Relaxed structures from a DFT study of the aqueous cleavage of the Si-H bond of Si(SiH3)2(OH)-H (a cluster model of silicon) by F⁻; 3 further explicit waters

They can include metastable forms and fragments. Learned potentials proposed many of the starting structures.

The reactants' complex (1 F, 14 H, 4 O and 3 Si atoms, charge -1, singlet), relaxed in B3LYP-D4 in a continuum of water:
22
pbc="F F F"
O 1.15 0.572 1.167
Si 1.447 -0.806 0.289
Si 2.643 -0.356 -1.69
Si -0.542 -1.957 -0.232
H 2.286 -1.681 1.153
F -0.538 2.137 0.186
O -2.579 1.129 1.449
O -1.088 1.744 -2.338
O -0.705 0.125 3.296
H 0.057 0.244 2.694
H 2.949 -1.632 -2.394
H 3.93 0.335 -1.399
H 1.854 0.504 -2.61
H -1.298 -2.341 0.991
H -0.221 -3.197 -0.991
H -1.431 -1.118 -1.08
H -2.951 0.439 0.88
H -1.834 1.528 0.919
H -1.293 0.8 -2.41
H -0.87 1.879 -1.377
H 0.494 1.238 0.76
H -1.46 0.416 2.738

The products' complex (1 F, 14 H, 4 O and 3 Si atoms, charge -1, singlet), relaxed in B3LYP-D4 in a continuum of water:
22
pbc="F F F"
O -0.68 -0.894 -0.272
Si -1.529 0.45 -0.257
Si -1.597 1.474 1.875
Si -0.872 1.962 -1.956
H 2.511 0.789 0.516
F -3.127 0.143 -0.594
O 0.501 -1.84 1.875
O 1.354 -1.233 -1.903
O 2.68 -2.522 0.225
H 0.541 -1.1 -1.325
H -2.135 0.546 2.909
H -2.451 2.696 1.878
H -0.231 1.884 2.302
H 0.526 2.422 -1.729
H -0.927 1.326 -3.303
H -1.739 3.174 -1.993
H -0.031 -2.58 2.202
H -0.003 -1.487 1.077
H 1.865 1.075 0.799
H 1.06 -1.811 -2.623
H 2.309 -2.12 -0.592
H 1.975 -2.354 0.889

An intermediate (1 F, 14 H, 4 O and 3 Si atoms, charge -1, singlet), relaxed in B3LYP-D4 in a continuum of water:
22
pbc="F F F"
O -1.853 0.88 0.274
Si -0.711 -0.509 0.307
Si -2.046 -2.066 1.456
Si 1.012 0.507 1.551
H -0.697 -0.517 -1.177
F 0.546 -1.969 0.151
O 2.195 -1.26 -1.807
O 1.678 1.463 -2.436
O -0.496 2.736 -1.141
H -2.119 1.219 1.142
H -3.292 -1.482 2.036
H -2.477 -3.182 0.563
H -1.302 -2.694 2.585
H 1.389 -0.339 2.722
H 0.651 1.848 2.099
H 2.259 0.693 0.755
H 1.618 -1.572 -1.067
H 3.095 -1.295 -1.452
H 0.905 1.817 -1.944
H 1.782 0.528 -2.154
H -1.07 3.089 -1.836
H -1.069 2.105 -0.627
